Relaxed structures from a DFT study of C2H2 adsorbed on Al/Ir-terminated IrAl(110)

They can include metastable forms and reference structures, such as a clean host or a free molecule. Learned potentials proposed many of the starting structures, and made any amorphous part.

A slab (Al32C2H2Ir32), relaxed in rev-vdW-DF2 with the first 32 atoms held:
68
Lattice="10.4141 0 0 -3.4714 9.8185 0 0 0 22.5" pbc="T T F"
Ir 0.868 1.227 6
Al 3.471 1.227 6
Ir 6.075 1.227 6
Al 8.678 1.227 6
Al 0 3.682 6
Ir 2.603 3.682 6
Al 5.207 3.682 6
Ir 7.81 3.682 6
Ir -0.868 6.136 6
Al 1.736 6.136 6
Ir 4.339 6.136 6
Al 6.943 6.136 6
Al -1.736 8.591 6
Ir 0.868 8.591 6
Al 3.471 8.591 6
Ir 6.075 8.591 6
Al 0 0 8.126
Ir 2.603 0 8.126
Al 5.207 0 8.126
Ir 7.81 0 8.126
Ir -0.868 2.455 8.126
Al 1.736 2.455 8.126
Ir 4.339 2.455 8.126
Al 6.943 2.455 8.126
Al -1.736 4.909 8.126
Ir 0.868 4.909 8.126
Al 3.471 4.909 8.126
Ir 6.075 4.909 8.126
Ir -2.603 7.364 8.126
Al 0 7.364 8.126
Ir 2.603 7.364 8.126
Al 5.207 7.364 8.126
Ir 6.071 1.221 10.197
Ir 0.836 1.25 10.222
Ir 2.604 3.682 10.202
Ir 7.811 3.682 10.222
Ir -0.863 6.143 10.197
Ir 4.372 6.114 10.222
Ir 0.868 8.591 10.2
Ir 6.075 8.591 10.202
Al 3.457 1.22 10.26
Al 8.674 1.224 10.281
Al 0.002 3.688 10.281
Al 5.206 3.676 10.281
Al 1.751 6.144 10.26
Al 6.948 6.14 10.281
Al -1.734 8.608 10.26
Al 3.47 8.575 10.26
Ir 2.599 0.004 12.276
Ir 4.308 2.421 12.266
Ir 9.532 2.466 12.326
Ir 0.901 4.943 12.266
Ir 6.09 4.898 12.326
Ir -2.583 7.406 12.266
Ir 2.609 7.36 12.276
Ir 4.319 9.777 12.266
Al -0.005 0.018 12.517
Al 6.873 2.356 12.463
Al 1.718 2.455 12.516
Al 3.491 4.91 12.516
Al -1.665 5.009 12.464
Al 5.213 7.346 12.516
Al 0.022 7.395 12.548
Al 1.715 9.788 12.548
C 8.386 3.278 13.887
C 7.239 4.087 13.887
H 8.778 3.004 14.876
H 6.849 4.364 14.875

A slab (Al32C2H2Ir32), relaxed in rev-vdW-DF2 with the first 32 atoms held:
68
Lattice="10.4141 0 0 -3.4714 9.8185 0 0 0 22.5" pbc="T T F"
Ir 0.868 1.227 6
Al 3.471 1.227 6
Ir 6.075 1.227 6
Al 8.678 1.227 6
Al 0 3.682 6
Ir 2.603 3.682 6
Al 5.207 3.682 6
Ir 7.81 3.682 6
Ir -0.868 6.136 6
Al 1.736 6.136 6
Ir 4.339 6.136 6
Al 6.943 6.136 6
Al -1.736 8.591 6
Ir 0.868 8.591 6
Al 3.471 8.591 6
Ir 6.075 8.591 6
Al 0 0 8.126
Ir 2.603 0 8.126
Al 5.207 0 8.126
Ir 7.81 0 8.126
Ir -0.868 2.455 8.126
Al 1.736 2.455 8.126
Ir 4.339 2.455 8.126
Al 6.943 2.455 8.126
Al -1.736 4.909 8.126
Ir 0.868 4.909 8.126
Al 3.471 4.909 8.126
Ir 6.075 4.909 8.126
Ir -2.603 7.364 8.126
Al 0 7.364 8.126
Ir 2.603 7.364 8.126
Al 5.207 7.364 8.126
Ir 0.877 1.222 10.198
Ir 6.045 1.239 10.23
Al 0 3.682 10.243
Ir 2.625 3.658 10.23
Al 5.207 3.682 10.243
Ir 7.789 3.707 10.23
Ir -0.877 6.142 10.198
Ir 4.37 6.124 10.23
Ir 0.859 8.597 10.198
Al 3.471 8.591 10.243
Ir 6.083 8.585 10.198
Al 3.461 1.213 10.297
Al 8.69 1.219 10.281
Al 1.725 6.144 10.281
Al 6.953 6.151 10.298
Al -1.736 8.591 10.26
Ir -0.822 2.487 12.268
Ir 0.822 4.877 12.268
Ir -2.579 7.399 12.296
Ir 2.619 7.418 12.268
Ir -0.893 9.783 12.295
Ir 4.324 9.764 12.268
Al 7.09 2.35 12.425
Ir 4.395 2.535 12.37
Ir 6.019 4.829 12.37
Al 3.324 5.013 12.425
Al 5.183 0.01 12.51
Al 10.384 0.021 12.528
Al 1.752 2.435 12.51
Al 8.661 4.928 12.511
Al 0.03 7.342 12.528
Al 5.231 7.354 12.511
C 5.777 3.278 13.876
C 4.637 4.085 13.876
H 6.279 2.922 14.786
H 4.134 4.44 14.785
